Tetragonal Rb2MoCl4Br2 from first principles

This crystal was modelled from K2MoCl4Br2 (C2/m; itself a constructed crystal) by replacing K by Rb.

Structure relaxed by HSE06 in a DFT program. Relaxed separately: r2SCAN, the machine-learned potential PET-OMat-S and the hybrid HISS.

Computing times, on virtual CPUs of a shared AMD EPYC server
Method | k-points | One run
HSE06 | 6×6×7 | 1.9 min on 16 CPUs
r2SCAN | 6×6×7 | 3.2 min on 2 CPUs
r2SCAN (second run) | 6×6×7 | 1.8 min on 2 CPUs
HISS | 3×3×3 | 72 s on 2 CPUs
PET-OMat-S | n/a | under 1 s on 1 CPU
PBEsol+DMFT (w2dynamics) | 6×6×6 | not given
One run is the wall time to compute the 9-atom cell from scratch, at fixed geometry with those k-points, plus any analysis of its bands, orbitals and charges, which differs between methods. Semilocal runs correct the energies, forces and stresses of HISS for a coarse k-mesh, and a single run's time leaves them out. DMFT's k-points and times are for primitive cells, which can have fewer atoms, and one run covers its bands and all the iterations of its loop.

The formation energy's elemental references include the Br2 molecule. HISS is a doubly range-separated hybrid on PBE, with exact exchange only at middle range. Bulk Rb2MoCl4Br2 was computed with parallel spins. At its relaxed geometry under PBEsol, the lower of two antiparallel starts ends about 35 meV per magnetic atom higher, and no other order was tried.

Tetragonal, I4/mmm (No. 139), with a = 7.241 Å, c = 10.889 Å
Cl 8h (0.231, 0.231, 0)
Rb 4d (0, 1/2, 1/4)
Br 4e (0, 0, 0.2368)
Mo 2a (0, 0, 0)

Band gap (eV): HSE06 gives 1.38, r2SCAN gives 0.14, HISS gives 2.23
Formation energy (eV/atom): HSE06 gives −1.500, r2SCAN gives −1.639, PET-OMat-S gives −1.499
Spin moment per atom (μB): HSE06 gives 0.22, r2SCAN gives 0.22, HISS gives 0.22
Volume per atom (Å³): HSE06 gives 31.72, r2SCAN gives 30.24, PET-OMat-S gives 31.95, HISS gives 30.97
Bulk modulus (GPa): PET-OMat-S gives 10

Dynamical mean-field theory (PBEsol+DMFT in w2dynamics; U = 3.7 eV and J = 0.53 eV on Mo d; a static U of 3 eV on Br p and 4 eV on Cl p) describes the paramagnet at 600 K. Such results depend on U and J, and some true Mott insulators stay metals. The paramagnet is a bad metal, in which d electrons of Mo scatter too strongly to form quasiparticles, so it has no mass enhancement. It has unscreened d moments of up to 1.9 μB.

At 0 K, PET-OMat-S finds a vibration that is very soft or unstable.